Relaxed structures from a DFT study of the aqueous cleavage of the Ga-N bond of Ga(OH)2(H2O)-NHGa(OH)2(H2O) (a cluster model of GaN) by H2PO4⁻; 3 further explicit waters

They can include metastable forms and fragments. Learned potentials proposed many of the starting structures.

The reactants' complex (2 Ga, 17 H, 1 N, 13 O and 1 P atoms, charge -1, singlet), relaxed in B3LYP-D4 in a continuum of water:
34
pbc="F F F"
O -0.715 -0.52 2.337
Ga -1.726 0.352 1.049
O -3.418 0.663 1.683
O -1.801 -0.826 -0.464
N -0.774 1.895 0.325
Ga 1.185 1.975 0.604
O 1.715 0.338 1.311
O 1.647 3.319 1.782
O 1.942 2.177 -1.096
O 2.57 -0.085 -2.247
P 1.572 -1.277 -1.885
O 0.146 -0.765 -2.049
O 1.84 -1.597 -0.344
O 1.949 -2.477 -2.689
O -0.268 1.852 -2.787
O -2.103 -3.367 0.12
O 0.173 -2.968 1.511
H -1.038 -0.379 3.239
H -3.936 1.215 1.079
H -2.003 -1.79 -0.249
H -0.973 -0.822 -1.087
H -1.19 2.749 0.712
H 0.992 0.001 1.886
H 1.447 4.196 1.423
H 2.678 2.806 -1.107
H 2.344 0.799 -1.806
H 0.779 -2.67 0.801
H 1.798 -0.786 0.294
H 0.537 2.199 -2.35
H -0.182 0.884 -2.619
H -1.276 -3.365 0.674
H -2.827 -3.55 0.739
H -0.935 1.94 -0.692
H -0.147 -2.116 1.901

The products' complex (2 Ga, 17 H, 1 N, 13 O and 1 P atoms, charge -1, singlet), relaxed in B3LYP-D4 in a continuum of water:
34
pbc="F F F"
O 0.372 0.208 1.998
Ga 0.846 -0.979 0.561
O -0.671 -1.939 0.198
O 2.367 -1.887 1.063
N 1.376 0.207 -0.909
Ga -2.312 0.666 -1.68
O -0.946 1.777 -1.096
O -1.61 -0.994 -2.187
O -3.3 1.29 -3.108
O -3.45 0.416 -0.195
P -3.087 0.409 1.332
O -4.287 0.744 2.166
O -2.679 -1.107 1.677
O -1.855 1.293 1.559
O 2.37 1.871 2.358
O 0.795 -1.231 -3.392
O 4.208 0.041 1.554
H -0.547 0.676 1.846
H -1.016 -1.702 -0.7
H 2.211 -2.52 1.78
H 1.457 -0.309 -1.802
H 0.609 0.909 -1.039
H -1.095 1.857 -0.131
H -2.279 -1.551 -2.614
H -3.718 2.14 -2.907
H 1.079 0.908 2.162
H 2.256 0.697 -0.725
H -1.9 -1.449 1.13
H 3.108 1.27 2.069
H 2.365 2.598 1.717
H 1.024 -2.171 -3.358
H -0.118 -1.175 -3.001
H 4.827 -0.226 2.25
H 3.601 -0.736 1.427

An intermediate (2 Ga, 17 H, 1 N, 13 O and 1 P atoms, charge -1, singlet), relaxed in B3LYP-D4 in a continuum of water:
34
pbc="F F F"
O 1.258 -0.268 2.946
Ga 1.876 0.013 1.232
O 0.901 1.507 0.515
O 3.63 0.504 0.953
N 1.351 -1.541 0.172
Ga -0.493 -1.685 -0.529
O 3.809 0.266 -1.763
O -0.62 -0.581 -2.004
O -0.869 -3.46 -0.882
O -3.585 -0.057 1.953
P -2.107 -0.046 1.68
O -1.374 -0.198 3.095
O -1.689 -1.303 0.848
O -1.588 1.221 0.992
O -5 0.338 -0.399
O 1.262 1.327 -2.036
O -2.587 1.37 -1.509
H 1.628 0.361 3.584
H 1.023 1.541 -0.499
H 4.249 -0.087 1.409
H -2.467 2.246 -1.905
H 1.986 -1.598 -0.632
H 3.86 0.366 -0.777
H -1.364 0.054 -1.922
H -0.403 -3.772 -1.672
H -0.109 1.418 0.701
H -0.367 -0.221 3.045
H 4.509 0.835 -2.115
H -4.276 0.734 -0.927
H -4.565 0.172 0.471
H 2.167 0.933 -2.044
H 0.627 0.561 -2.118
H -2.214 1.434 -0.589
H 1.539 -2.385 0.726
